Relaxed structures from a DFT study of a Ga vacancy near the interface of Al2O3 on GaN(0001)

They can include metastable forms and reference structures, such as a clean host or a free molecule. Learned potentials proposed many of the starting structures, and made any amorphous part.

A periodic cell (Al104Ga149H8N150O158, charge +3), relaxed in HSE06:
569
Lattice="11.037 11.47 0 -11.92 11.47 0 -0.3313 -0.3754 23.6772" pbc="T T T"
N 2.499 3.995 0.019
N -3.634 5.487 0.033
N 0.779 10.08 0.042
N 0.346 21.56 0.035
N -0.547 4.769 0.104
N -4.526 8.552 0.149
N 8.282 13.912 0.116
N 2.067 15.472 0.074
N -0.994 16.253 0.123
N -4.111 16.962 0.133
N 0.327 1.677 0.197
N 4.699 6.263 0.184
N 1.656 7.057 0.225
N 6.924 8.493 0.233
N -7.579 9.372 0.182
N 3.891 9.365 0.178
N 6.085 11.623 0.244
N -0.116 13.152 0.195
N -3.207 13.929 0.167
N 4.294 17.734 0.159
N 1.23 18.533 0.248
N -1.453 7.827 0.288
N -2.34 10.89 0.288
N 9.138 10.868 0.294
N -5.398 11.66 0.277
N -1.893 19.3 0.298
Ga 4.252 4.488 0.514
Ga 1.189 5.258 0.741
Ga -8.944 10.615 0.738
Ga 2.532 10.628 0.745
Ga 4.705 12.946 0.668
Ga -9.775 13.651 0.67
Ga 1.712 13.663 0.7
Ga 6.893 15.201 0.666
Ga 3.857 15.936 0.739
Ga -1.025 3 0.757
Ga -1.926 6.002 0.78
Ga -4.937 6.744 0.76
Ga 0.321 8.355 0.834
Ga -5.814 9.813 0.832
Ga 5.637 9.818 0.843
Ga -0.522 11.33 0.799
Ga -6.797 12.872 0.836
Ga -1.436 14.471 0.783
Ga -4.493 15.226 0.839
Ga 0.772 16.711 0.788
Ga -2.349 17.479 0.808
Ga -5.447 18.171 0.847
Ga 3.033 19.04 0.809
Ga -0.108 19.822 0.826
Ga -0.97 22.789 0.792
Ga 3.425 7.601 0.875
Ga -2.807 9.079 0.883
Ga 8.662 9.064 0.901
Ga -3.623 12.187 0.889
Ga 7.84 12.187 0.853
N -6.389 14.759 1
N -0.974 2.966 2.715
N 1.212 5.272 2.7
N -1.886 6.014 2.736
N -4.953 6.768 2.723
N 3.359 7.632 2.734
N -8.95 10.609 2.707
N 2.533 10.652 2.71
N -0.522 11.369 2.744
N 4.75 12.91 2.662
N -9.785 13.658 2.658
N 1.686 13.68 2.671
N -1.365 14.431 2.734
N 6.955 15.188 2.668
N 3.868 15.958 2.705
N 0.796 16.737 2.734
N 2.993 19.029 2.748
N -0.976 22.819 2.736
N 0.318 8.326 2.769
N -2.768 9.081 2.808
N 8.69 9.052 2.828
N -5.826 9.805 2.768
N 5.638 9.845 2.782
N -3.619 12.138 2.814
N 7.844 12.149 2.78
N -6.731 12.747 2.793
N -4.343 15.181 2.803
N -2.278 17.498 2.762
N -0.091 19.797 2.764
N 6.406 6.674 2.962
Ga -6.065 14.492 3.194
Ga 3.838 9.33 3.339
Ga 2.998 12.415 3.337
Ga 5.197 14.684 3.327
Ga 0.304 1.653 3.356
Ga -0.598 4.76 3.373
Ga -3.654 5.485 3.355
Ga 1.703 7.078 3.355
Ga -1.436 7.8 3.382
Ga -4.52 8.53 3.412
Ga -7.609 9.339 3.376
Ga 0.802 10.104 3.389
Ga -2.278 10.854 3.413
Ga 9.161 10.867 3.4
Ga -5.363 11.546 3.437
Ga 6.057 11.657 3.372
Ga -8.499 12.352 3.402
Ga -0.046 13.15 3.367
Ga -3.074 13.884 3.443
Ga 8.272 13.945 3.366
Ga 2.117 15.448 3.357
Ga -0.937 16.208 3.398
Ga 4.318 17.736 3.354
Ga 1.236 18.511 3.392
Ga -1.847 19.28 3.41
Ga 0.354 21.563 3.406
Ga 2.187 3.884 3.454
Ga 6.925 8.607 3.475
Ga -3.935 16.909 3.466
N 5.391 5.969 3.592
N 5.219 6.085 4.838
N -6.244 14.656 5.171
N 0.366 1.703 5.304
N -2.727 2.471 5.319
N 2.551 3.998 5.29
N -0.519 4.75 5.323
N -3.622 5.508 5.306
N 1.653 7.038 5.324
N -1.426 7.795 5.336
N -7.604 9.352 5.327
N 3.886 9.388 5.317
N 0.798 10.099 5.344
N 9.206 10.895 5.342
N 6.087 11.66 5.321
N -8.498 12.396 5.333
N 2.998 12.424 5.301
N -0.071 13.152 5.326
N 5.213 14.696 5.289
N 2.115 15.454 5.317
N -0.94 16.205 5.349
N 4.326 17.756 5.308
N 1.234 18.511 5.34
N 0.353 21.576 5.346
N -4.507 8.571 5.354
N 7.006 8.643 5.387
N -2.274 10.861 5.359
N -5.368 11.616 5.363
N -3.136 13.906 5.377
N -3.975 16.973 5.369
N -1.836 19.282 5.355
Ga -7.554 15.903 5.796
Ga -6.711 12.885 5.927
Ga -4.475 15.18 5.944
Ga 3.887 15.968 5.93
Ga -0.968 2.965 5.976
Ga 1.21 5.284 6.009
Ga -1.873 6.017 5.97
Ga -4.943 6.781 5.959
Ga -8.034 7.558 5.957
Ga 3.206 7.807 6.024
Ga 0.296 8.34 5.988
Ga -2.738 9.08 5.988
Ga -5.837 9.839 5.99
Ga 5.647 9.902 5.988
Ga -8.926 10.605 5.995
Ga 2.535 10.686 5.978
Ga -11.99 11.387 5.996
Ga -0.517 11.383 6.006
Ga -3.602 12.119 6.005
Ga 7.859 12.159 5.964
Ga 4.757 12.93 5.955
Ga -9.81 13.64 6.001
Ga 1.678 13.682 5.985
Ga -1.368 14.423 6.012
Ga 6.97 15.205 5.953
Ga 0.818 16.728 5.999
Ga -2.219 17.494 6.01
Ga -5.208 18.324 5.955
Ga -0.07 19.791 6
Ga -3.12 20.592 6.001
N 4.341 4.544 7.737
N 2.113 2.214 7.93
N -0.948 2.956 7.927
N -4.055 3.738 7.898
N 1.228 5.266 7.948
N -1.86 6.017 7.913
N -4.928 6.808 7.9
N 6.554 6.822 7.856
N -8.041 7.569 7.903
N 3.433 7.586 7.879
N 0.354 8.314 7.936
N -2.706 9.086 7.933
N -5.84 9.877 7.927
N 5.643 9.89 7.916
N -8.934 10.626 7.931
N 2.539 10.634 7.922
N -11.977 11.381 7.942
N -3.616 12.13 7.944
N 7.869 12.143 7.91
N -6.731 12.931 7.87
N 4.743 12.922 7.898
N 1.665 13.671 7.942
N -4.496 15.207 7.882
N 3.881 15.979 7.872
N -2.287 17.495 7.94
N -0.077 19.785 7.946
N -3.133 20.568 7.936
N -0.506 11.373 7.959
N -1.381 14.422 7.961
N 0.791 16.731 7.965
Ga 4.79 6.308 8.449
Ga -2.732 2.458 8.541
Ga 2.598 3.998 8.506
Ga -6.7 6.294 8.498
Ga -4.493 8.609 8.531
Ga 6.997 8.636 8.521
Ga -3.165 13.917 8.543
Ga -6.274 14.711 8.472
Ga 5.202 14.707 8.511
Ga -4.057 16.994 8.549
Ga 0.353 1.676 8.626
Ga -0.573 4.745 8.585
Ga -3.628 5.523 8.564
Ga 1.665 7.057 8.593
Ga -1.412 7.784 8.595
Ga -7.607 9.353 8.553
Ga 3.882 9.401 8.56
Ga -10.678 10.085 8.622
Ga 0.797 10.087 8.627
Ga -2.271 10.871 8.601
Ga 9.211 10.892 8.588
Ga -5.404 11.672 8.569
Ga 6.089 11.689 8.56
Ga -8.478 12.399 8.573
Ga 2.991 12.412 8.597
Ga 2.143 15.447 8.557
Ga -0.99 16.216 8.602
Ga 1.251 18.525 8.587
Ga -1.831 19.266 8.605
Ga -0.075 13.134 8.651
N -6.687 6.314 10.418
N 4.791 6.335 10.362
N 7.002 8.673 10.441
N -6.289 14.736 10.395
N 5.199 14.724 10.433
N -2.726 2.463 10.472
N 2.624 3.994 10.459
N -0.587 4.747 10.548
N -3.651 5.53 10.521
N -1.4 7.751 10.54
N -4.482 8.666 10.457
N -7.62 9.368 10.485
N 3.862 9.386 10.479
N -2.255 10.885 10.542
N 9.232 10.894 10.527
N -5.444 11.73 10.52
N 6.069 11.723 10.494
N -8.514 12.397 10.518
N 2.966 12.399 10.547
N -3.171 13.931 10.471
N 2.165 15.444 10.514
N -4.103 17.012 10.502
N -1.838 19.233 10.547
N 0.349 1.643 10.603
N 1.71 7.033 10.552
N -10.67 10.023 10.577
N 0.81 10.017 10.585
N -0.084 13.103 10.643
N -1.034 16.217 10.564
N 1.265 18.501 10.564
Ga 4.392 4.575 11.045
Ga 1.237 5.217 10.997
Ga -4.521 15.195 11.025
Ga 0.794 16.69 11.017
Ga 2.128 2.222 11.15
Ga -0.996 2.933 11.145
Ga -4.08 3.719 11.059
Ga -4.956 6.864 11.074
Ga 6.518 6.881 11.064
Ga -7.978 7.579 11.096
Ga 3.503 7.597 11.072
Ga -2.7 9.105 11.105
Ga 8.788 9.12 11.098
Ga -5.843 9.918 11.068
Ga 5.647 9.935 11.061
Ga -1.436 14.4 11.145
Ga 3.943 16.023 11.079
Ga -8.932 10.61 11.197
Ga 2.541 10.62 11.225
Ga -3.637 12.148 11.171
Ga 7.856 12.153 11.174
Ga -6.789 13.012 11.168
Ga 4.726 12.985 11.161
Ga 1.692 13.687 11.23
Ga -1.935 6.021 11.281
Ga 0.343 8.238 11.261
Ga -11.976 11.279 11.298
Ga -0.503 11.267 11.318
Ga -2.376 17.499 11.264
Ga -0.088 19.712 11.262
H -3.604 12.126 12.71
H 7.906 12.118 12.713
O 1.113 5.028 12.824
O -4.88 7.362 12.838
O 6.585 7.419 12.82
O -4.603 14.841 12.845
O 0.663 16.515 12.845
O -7.591 7.474 12.894
O 3.903 7.532 12.864
O -2.396 8.947 12.927
O -6.149 9.955 12.88
O 5.336 10.037 12.866
O 4.409 13.331 12.944
O -7.218 13.516 12.928
O 6.878 14.829 12.877
O 4.31 16.208 12.929
O -7.097 16.307 12.867
O -2.835 20.454 12.927
O 1.839 2.447 12.975
O -1.069 3.007 13.079
O -2.425 6.126 13.139
O -0.241 10.697 13.109
O -8.912 10.82 13.073
O 2.55 10.84 13.103
O 1.4 13.949 13.07
O -1.523 14.485 13.074
O -2.883 17.631 13.113
O -0.677 22.2 13.095
O 0.23 7.839 13.151
O -0.199 19.342 13.167
Al -3.327 7.659 13.673
Al 5.152 14.74 13.747
Al -6.299 14.832 13.713
Al -3.778 19.163 13.654
Al 0.546 3.574 13.764
Al -6.173 8.343 13.808
Al 5.298 8.431 13.796
Al 0.06 15.078 13.792
Al -2.746 2.908 13.884
Al 4.065 6.096 13.889
Al 0.854 6.376 13.93
Al -7.321 10.83 13.939
Al 4.171 10.96 13.926
Al -3.193 14.373 13.867
Al 3.584 17.51 13.931
Al 0.406 17.865 13.943
Al -0.907 9.19 14.08
Al -1.338 20.694 14.073
Al 1.129 11.098 14.34
Al -10.337 11.155 14.301
Al -8.978 13.857 14.383
Al 2.346 13.867 14.588
O 2.461 6.204 14.724
O -3.255 12.807 14.737
O -0.257 5.245 14.842
O -4.52 8.608 14.849
O 6.981 8.649 14.84
O 8.214 12.812 14.765
O -0.734 16.722 14.821
O 1.984 17.669 14.782
Al -2.119 5.734 14.921
O -6.373 11.933 14.938
O -7.782 15.127 14.927
Al -2.569 17.231 14.879
O -7.232 9.386 14.983
O 4.269 9.465 14.956
O 5.093 11.956 15.043
O 3.654 15.036 15.011
O -6.385 6.833 15.059
O 5.084 6.897 15.058
O -1.856 7.62 15.111
O -2.244 19.112 15.096
O 0.437 0.794 15.194
O -2.514 4.03 15.175
O 0.688 9.565 15.239
O -2.047 10.238 15.209
O 9.464 10.278 15.232
O -8.847 12.209 15.153
O -0.024 12.222 15.212
O 2.598 12.208 15.234
O -5.253 14.453 15.186
O 6.2 14.454 15.233
O -2.937 15.509 15.151
O 0.28 21.12 15.239
O 1.437 3.127 15.282
Al -1.782 11.957 15.374
Al 9.721 12.01 15.376
O 0.857 14.614 15.387
Al -4.892 12.642 15.546
Al 6.584 12.658 15.603
O -4.371 17.45 15.593
O -3.934 5.954 15.697
Al -3.529 9.636 15.924
Al 7.98 9.657 15.931
Al -4.987 7.319 16.131
Al 6.518 7.348 16.101
Al -4.442 15.722 16.22
Al -4.025 4.232 16.282
Al -7.41 12.294 16.424
Al 2.481 6.542 16.453
O -4.228 11.101 16.526
Al 4.059 12.32 16.514
Al 1.957 17.946 16.533
Al 0.66 2.058 16.579
Al -0.093 5.18 16.639
Al 4.105 9.201 16.643
O 7.254 11.094 16.561
Al -7.603 15.453 16.649
Al -0.625 16.51 16.622
Al -7.431 9.139 16.67
Al 0.144 13.423 16.659
Al 3.898 15.42 16.738
O -1.123 1.579 16.8
O 0.768 6.698 16.779
O 2.66 8.235 16.842
O -8.925 8.21 16.869
Al 0.939 8.925 16.873
O -1.627 12.898 16.851
O 0.293 17.916 16.937
Al 0.534 20.606 16.895
O -1.708 5.836 16.976
Al -1.912 7.615 17.033
O -2.205 17.299 16.965
Al -2.283 19.084 16.997
O -3.547 8.292 17.09
O 7.992 8.283 17.066
O -5.793 12.9 17.152
O 5.714 12.919 17.225
O -8.126 13.842 17.162
O -6.02 16.077 17.224
O 5.361 8.093 17.347
O 3.357 13.83 17.297
O 3.18 5.207 17.391
O -6.177 8.04 17.353
O -7.528 10.761 17.433
O 5.471 15.985 17.378
O 2.784 16.675 17.432
O -1.141 20.37 17.45
O 0.203 3.68 17.495
O -0.767 8.898 17.451
O 3.994 10.768 17.484
O -0.522 15.01 17.527
O -2.974 3.831 17.768
O -3.464 15.31 17.756
Al -2.001 2.427 18.029
Al -4.789 11.836 18.035
Al -2.387 13.948 18.018
Al 6.675 11.804 18.077
O -10.391 12.883 18.114
O 1.041 12.87 18.144
O 1.505 9.802 18.46
O -9.921 9.883 18.49
Al -2.436 5.361 18.702
Al -2.874 16.843 18.69
O 8.043 12.61 18.75
O -3.476 12.681 18.757
Al -8.806 13.722 18.756
O -1.829 7.194 19.017
Al 2.808 13.78 18.974
Al -6.023 16.202 19
O -2.23 18.698 19.016
Al -6.423 7.678 19.07
Al 5.065 7.72 19.051
Al -1.224 9.342 19.12
Al -1.665 20.757 19.127
O -5.596 10.816 19.228
Al -10.409 11.448 19.233
Al 1.071 11.417 19.192
Al 5.424 16.104 19.202
Al 2.917 5.336 19.327
Al -7.41 10.663 19.329
O 5.9 10.779 19.279
O -0.662 11.047 19.331
O -1.084 22.495 19.312
O -0.926 2.207 19.448
Al 0.288 3.494 19.355
O 2.157 3.646 19.43
O 4.644 6.037 19.373
O 1.628 6.631 19.422
O -7.745 8.825 19.419
O -2.822 10.145 19.383
O 8.678 10.109 19.422
Al 4.076 10.654 19.375
O -7.076 14.808 19.445
Al -0.17 14.931 19.398
O 1.652 15.147 19.363
Al 2.47 16.781 19.381
O 4.189 17.486 19.441
O -0.798 4.953 19.47
O 3.727 8.814 19.452
O -1.414 13.68 19.517
O -1.259 16.422 19.486
O 1.217 18.115 19.479
Al 1.91 8.442 19.649
O -8.524 12.13 19.608
O 2.92 12.057 19.601
O -3.965 5.19 19.709
Al -2.106 11.992 19.688
Al 9.409 11.966 19.694
O 4.327 14.748 19.676
O -4.44 16.681 19.698
Al 1.492 19.917 19.651
Al -0.248 6.675 19.832
Al -0.649 18.133 19.823
O -5.004 8.115 19.942
Al -4.398 9.71 19.872
Al 7.1 9.679 19.911
O 6.477 8.09 19.972
O 0.07 8.496 20.095
O -0.334 19.982 20.091
O -10.326 11.228 21.15
O 1.123 11.162 21.137
Al -6.708 14.449 21.122
O 0.514 3.609 21.295
O 3.037 5.166 21.268
O -7.502 10.635 21.308
O 3.958 10.621 21.33
O 6.263 13.55 21.347
O 0.058 15.085 21.323
O 2.581 16.599 21.306
O -2.68 12.12 21.427
O 8.867 12.097 21.422
O 2.012 8.624 21.47
O -9.445 8.676 21.467
O -5.31 13.572 21.532
O 2.933 13.746 21.548
Al 4.769 14.407 21.547
O 5.343 16.234 21.534
O -2.543 3.839 21.581
Al -3.902 5.123 21.642
O -0.728 6.311 21.566
O -4.276 9.77 21.645
O -8.363 13.824 21.615
O -3.033 15.323 21.618
O -6.187 16.173 21.615
O -1.165 17.786 21.566
Al 2.233 3.649 21.742
O -3.485 6.916 21.727
O -6.667 7.644 21.744
O 7.228 9.724 21.689
Al -8.708 11.949 21.671
Al 2.695 11.918 21.673
Al -4.38 16.578 21.659
O 4.817 7.633 21.772
O -1.483 9.268 21.756
Al 0.453 9.582 21.771
O -3.939 18.351 21.769
O -1.901 20.722 21.759
Al 0.032 21.07 21.761
Al -0.903 4.509 21.888
Al 6.607 8.046 21.933
Al -4.866 8.07 21.883
Al 7.871 13.597 21.908
Al 1.767 15.106 21.857
Al -1.353 15.984 21.904
Al 4.45 5.912 21.976
Al -7.817 9.013 21.999
Al 3.633 9.004 22.003
Al -3.639 13.603 21.962
Al 4.018 17.362 21.969
Al -1.88 7.528 22.14
Al -2.748 10.481 22.143
Al 8.756 10.466 22.148
Al -2.316 18.987 22.146
H -0.033 1.277 22.855
H 1.321 6.733 22.886
H 5.783 11.212 22.902
H -5.713 11.28 22.934
H -0.464 12.759 22.854
H 0.897 18.183 22.907
N -8.812 11.998 23.662
N 2.637 11.979 23.651
N 4.802 14.327 23.651
